Relaxed structures: Fm-3m BaO(100) on Immm RbO(011)

9 cells of BaO(100) on 7 of RbO(011), with [011] along [5-11]; the film is strained by +0.7% and −3.2% in the plane and +1.1% along its normal. The learned potential PET-MAD placed the film on the substrate, for up to three pairs of terminations. DFT then relaxed up to 6 Å on each side of the interface, with the rest of the substrate held and the rest of the film rigid, and the same atoms of each slab alone.

The interface (63 Ba, 119 O and 56 Rb atoms), relaxed in r2SCAN+rVV10:
238
Lattice="-10.3501 4.6033 0 -8.2801 -9.2067 0 0 0 50.4" pbc="T T F"
Rb -8.293 -7.579 7.539
Rb -14.503 -2.975 7.539
Rb -10.363 -2.975 7.539
Rb -6.223 -2.975 7.539
Rb -12.433 1.628 7.539
Rb -8.293 1.628 7.539
Rb -4.153 1.628 7.539
O -16.576 -4.752 8.095
O -12.436 -4.752 8.095
O -8.296 -4.752 8.095
O -14.506 -0.148 8.095
O -10.366 -0.148 8.095
O -6.226 -0.148 8.095
O -2.086 -0.148 8.095
O -16.578 -3.763 9.243
O -12.438 -3.763 9.243
O -8.298 -3.763 9.243
O -4.157 -3.763 9.243
O -10.368 0.84 9.243
O -6.228 0.84 9.243
O -2.087 0.84 9.243
Rb -14.502 -5.559 9.784
Rb -10.362 -5.559 9.784
Rb -6.222 -5.559 9.784
Rb -12.432 -0.956 9.784
Rb -8.292 -0.956 9.784
Rb -4.152 -0.956 9.784
Rb -10.362 3.648 9.784
Rb -16.56 -3.698 12.106
Rb -12.42 -3.698 12.106
Rb -8.28 -3.698 12.106
Rb -4.14 -3.698 12.106
Rb -10.35 0.906 12.106
Rb -6.21 0.906 12.106
Rb -2.07 0.906 12.106
O -14.49 -5.503 12.643
O -10.35 -5.503 12.643
O -6.21 -5.503 12.643
O -12.42 -0.9 12.643
O -8.28 -0.9 12.643
O -4.14 -0.9 12.643
O -10.35 3.704 12.643
O -8.28 -9.127 13.799
O -14.49 -4.523 13.799
O -10.35 -4.523 13.799
O -6.21 -4.524 13.799
O -12.42 0.08 13.799
O -8.28 0.08 13.799
O -4.14 0.08 13.799
Rb -12.42 -6.329 14.335
Rb -8.28 -6.329 14.335
Rb -14.49 -1.725 14.335
Rb -10.35 -1.725 14.335
Rb -6.21 -1.725 14.335
Rb -2.07 -1.725 14.335
Rb -8.28 2.878 14.335
Rb -8.28 -9.058 16.647
Rb -14.49 -4.454 16.647
Rb -10.35 -4.454 16.647
Rb -6.21 -4.454 16.647
Rb -12.42 0.149 16.647
Rb -8.28 0.149 16.647
Rb -4.14 0.149 16.647
O -12.42 -6.26 17.183
O -8.28 -6.26 17.183
O -14.49 -1.656 17.183
O -10.35 -1.656 17.183
O -6.21 -1.656 17.183
O -2.07 -1.656 17.183
O -8.28 2.947 17.183
O -16.56 -5.28 18.34
O -12.42 -5.28 18.34
O -8.28 -5.28 18.34
O -14.49 -0.677 18.34
O -10.35 -0.677 18.34
O -6.21 -0.677 18.34
O -2.07 -0.677 18.34
Rb -10.349 -7.084 18.857
Rb -16.557 -2.482 18.884
Rb -12.419 -2.483 18.855
Rb -8.279 -2.469 18.893
Rb -4.139 -2.491 18.867
Rb -10.35 2.128 18.878
Rb -6.207 2.11 18.875
Rb -16.527 -5.234 21.2
Rb -12.42 -5.207 21.158
Rb -8.242 -5.215 21.184
Rb -14.473 -0.635 21.207
Rb -10.343 -0.602 21.2
Rb -6.181 -0.642 21.233
Rb -2.072 -0.594 21.174
O -12.392 -2.405 21.647
O -10.331 -6.968 21.661
O -4.1 -2.437 21.672
O -6.179 2.145 21.712
O -10.341 2.243 21.739
O -16.548 -2.445 21.761
O -8.272 -2.39 21.791
O -10.324 -5.976 22.796
O -12.423 -1.456 22.819
O -14.489 -6.143 22.906
O -4.146 -1.51 22.862
O -10.305 3.205 22.899
O -6.19 -6.157 22.975
O -8.235 -1.502 23.008
Rb -8.347 -7.834 23.348
Rb -6.206 -3.372 23.305
Rb -14.472 -3.336 23.297
Rb -8.315 1.305 23.321
Rb -4.09 1.419 23.319
Rb -10.395 -3.192 23.37
Rb -12.403 1.464 23.369
Ba -7.821 -1.472 25.925
Ba -5.952 -6.518 25.997
Ba -9.686 3.562 26.005
Ba -9.452 -5.183 26.117
Ba -6.174 2.196 26.103
O -8.517 -7.671 26.249
O -15.377 -4.458 26.228
O -6.881 -3.988 26.19
Ba -4.33 -2.947 26.217
Ba -11.275 -0.07 26.229
O -8.756 1.063 26.205
O -11.963 -6.142 26.328
Ba -12.84 -3.525 26.302
O -10.321 -2.575 26.281
O -13.826 -0.954 26.347
O -5.301 -0.383 26.302
Ba -2.744 0.485 26.311
O -12.166 2.527 26.302
O -9.423 -5.117 28.79
Ba -6.908 -4.035 28.847
O -4.361 -2.99 28.834
O -11.258 -0.003 28.835
O -6.211 2.14 28.835
O -9.656 3.596 28.806
Ba -8.448 -7.641 28.892
O -5.986 -6.573 28.879
Ba -15.452 -4.543 28.87
O -12.868 -3.538 28.864
Ba -10.277 -2.536 28.926
O -7.82 -1.491 28.902
Ba -13.835 -0.978 28.948
Ba -5.346 -0.456 28.914
O -2.746 0.523 28.873
Ba -8.706 1.062 28.855
Ba -12.141 2.57 28.948
Ba -11.955 -6.113 28.955
O -8.502 -7.632 31.706
Ba -5.972 -6.609 31.706
O -11.952 -6.098 31.706
Ba -9.422 -5.075 31.706
O -15.402 -4.563 31.706
O -6.892 -4.052 31.706
Ba -12.872 -3.54 31.706
Ba -4.362 -3.029 31.706
O -10.342 -2.517 31.706
O -1.832 -2.006 31.706
Ba -7.812 -1.494 31.706
O -13.792 -0.983 31.706
O -5.282 -0.471 31.706
Ba -11.262 0.04 31.706
Ba -2.752 0.552 31.706
O -8.732 1.063 31.706
Ba -6.202 2.086 31.706
Ba -9.652 3.62 31.706
Ba -8.502 -7.632 34.494
O -5.972 -6.609 34.494
Ba -11.952 -6.098 34.494
O -9.422 -5.075 34.494
Ba -15.402 -4.563 34.494
Ba -6.892 -4.052 34.494
O -12.872 -3.54 34.494
O -4.362 -3.029 34.494
Ba -10.342 -2.517 34.494
Ba -1.832 -2.006 34.494
O -7.812 -1.494 34.494
Ba -13.792 -0.983 34.494
Ba -5.282 -0.471 34.494
O -11.262 0.04 34.494
O -2.752 0.552 34.494
Ba -8.732 1.063 34.494
O -6.202 2.086 34.494
O -9.652 3.62 34.494
O -8.502 -7.632 37.282
Ba -5.972 -6.609 37.282
O -11.952 -6.098 37.282
Ba -9.422 -5.075 37.282
O -15.402 -4.563 37.282
O -6.892 -4.052 37.282
Ba -12.872 -3.54 37.282
Ba -4.362 -3.029 37.282
O -10.342 -2.517 37.282
O -1.832 -2.006 37.282
Ba -7.812 -1.494 37.282
O -13.792 -0.983 37.282
O -5.282 -0.471 37.282
Ba -11.262 0.04 37.282
Ba -2.752 0.552 37.282
O -8.732 1.063 37.282
Ba -6.202 2.086 37.282
Ba -9.652 3.62 37.282
Ba -8.501 -7.629 40.084
O -5.979 -6.609 40.147
Ba -11.951 -6.094 40.084
O -9.428 -5.075 40.147
Ba -15.401 -4.56 40.084
Ba -6.891 -4.048 40.084
O -12.879 -3.54 40.147
O -4.369 -3.029 40.147
Ba -10.341 -2.514 40.084
Ba -1.831 -2.002 40.084
O -7.819 -1.494 40.147
Ba -13.791 -0.98 40.084
Ba -5.281 -0.468 40.084
O -11.269 0.04 40.147
O -2.758 0.552 40.147
Ba -8.731 1.066 40.084
O -6.209 2.086 40.147
O -9.659 3.621 40.147
O -8.501 -7.641 42.691
O -11.951 -6.106 42.691
O -15.401 -4.572 42.691
O -6.891 -4.06 42.691
O -10.341 -2.526 42.691
O -1.831 -2.014 42.691
O -13.791 -0.992 42.691
O -5.281 -0.48 42.691
O -8.73 1.054 42.691
Ba -5.973 -6.61 42.845
Ba -9.423 -5.075 42.845
Ba -12.873 -3.541 42.845
Ba -4.363 -3.029 42.845
Ba -7.813 -1.495 42.845
Ba -11.263 0.04 42.845
Ba -2.753 0.551 42.845
Ba -6.203 2.086 42.845
Ba -9.653 3.62 42.845

The strained slab of Fm-3m BaO(100) alone (63 Ba and 63 O atoms), relaxed in r2SCAN+rVV10:
126
Lattice="-10.3501 4.6033 0 -8.2801 -9.2067 0 0 0 30.24" pbc="T T F"
Ba -5.973 -6.607 6.782
Ba -9.424 -5.076 6.782
Ba -12.873 -3.539 6.782
Ba -4.363 -3.029 6.783
Ba -7.814 -1.494 6.782
Ba -11.263 0.041 6.783
Ba -2.755 0.55 6.783
Ba -6.204 2.087 6.781
Ba -9.654 3.623 6.783
O -8.499 -7.638 6.931
O -11.95 -6.103 6.93
O -15.4 -4.57 6.93
O -6.89 -4.059 6.931
O -10.34 -2.523 6.93
O -1.831 -2.011 6.931
O -13.791 -0.989 6.931
O -5.28 -0.477 6.93
O -8.729 1.056 6.93
O -9.424 -5.075 9.449
O -12.874 -3.54 9.45
O -4.363 -3.029 9.45
O -11.264 0.04 9.449
O -2.754 0.551 9.449
O -6.204 2.086 9.45
O -9.654 3.621 9.449
Ba -8.504 -7.631 9.539
O -5.974 -6.609 9.451
Ba -11.954 -6.098 9.539
Ba -15.403 -4.563 9.539
Ba -6.894 -4.052 9.539
Ba -10.343 -2.517 9.539
Ba -1.833 -2.006 9.54
O -7.814 -1.494 9.45
Ba -13.793 -0.982 9.54
Ba -5.284 -0.471 9.539
Ba -8.733 1.064 9.539
O -8.501 -7.633 12.34
Ba -5.971 -6.61 12.34
O -11.951 -6.098 12.34
Ba -9.421 -5.075 12.34
O -15.401 -4.564 12.34
O -6.891 -4.052 12.34
Ba -12.871 -3.541 12.34
Ba -4.361 -3.029 12.34
O -10.341 -2.518 12.34
O -1.831 -2.006 12.34
Ba -7.811 -1.495 12.34
O -13.791 -0.983 12.34
O -5.281 -0.472 12.34
Ba -11.261 0.04 12.34
Ba -2.751 0.551 12.34
O -8.731 1.062 12.34
Ba -6.201 2.085 12.34
Ba -9.651 3.62 12.34
Ba -8.501 -7.633 15.127
O -5.971 -6.61 15.127
Ba -11.951 -6.098 15.127
O -9.421 -5.075 15.127
Ba -15.401 -4.564 15.127
Ba -6.891 -4.052 15.127
O -12.871 -3.541 15.127
O -4.361 -3.029 15.127
Ba -10.341 -2.518 15.127
Ba -1.831 -2.006 15.127
O -7.811 -1.495 15.127
Ba -13.791 -0.983 15.127
Ba -5.281 -0.472 15.127
O -11.261 0.04 15.127
O -2.751 0.551 15.127
Ba -8.731 1.062 15.127
O -6.201 2.085 15.127
O -9.651 3.62 15.127
O -8.501 -7.633 17.915
Ba -5.971 -6.61 17.915
O -11.951 -6.098 17.915
Ba -9.421 -5.075 17.915
O -15.401 -4.564 17.915
O -6.891 -4.052 17.915
Ba -12.871 -3.541 17.915
Ba -4.361 -3.029 17.915
O -10.341 -2.518 17.915
O -1.831 -2.006 17.915
Ba -7.811 -1.495 17.915
O -13.791 -0.983 17.915
O -5.281 -0.472 17.915
Ba -11.261 0.04 17.915
Ba -2.751 0.551 17.915
O -8.731 1.062 17.915
Ba -6.201 2.085 17.915
Ba -9.651 3.62 17.915
Ba -8.5 -7.629 20.717
Ba -11.95 -6.095 20.717
Ba -15.4 -4.56 20.717
Ba -6.89 -4.049 20.717
Ba -10.34 -2.514 20.717
Ba -1.83 -2.003 20.717
Ba -13.79 -0.98 20.717
Ba -5.28 -0.469 20.717
Ba -8.73 1.066 20.717
O -5.978 -6.61 20.78
O -9.428 -5.075 20.78
O -12.878 -3.541 20.78
O -4.368 -3.029 20.78
O -7.818 -1.495 20.78
O -11.268 0.04 20.78
O -2.758 0.551 20.78
O -6.208 2.086 20.78
O -9.658 3.62 20.78
O -8.5 -7.641 23.324
O -11.95 -6.107 23.324
O -15.4 -4.572 23.324
O -6.89 -4.061 23.324
O -10.34 -2.526 23.324
O -1.83 -2.015 23.324
O -13.79 -0.992 23.324
O -5.28 -0.481 23.324
O -8.73 1.054 23.324
Ba -5.972 -6.61 23.478
Ba -9.422 -5.076 23.478
Ba -12.872 -3.541 23.478
Ba -4.362 -3.03 23.478
Ba -7.812 -1.495 23.478
Ba -11.262 0.039 23.478
Ba -2.752 0.551 23.478
Ba -6.202 2.085 23.478
Ba -9.652 3.62 23.478
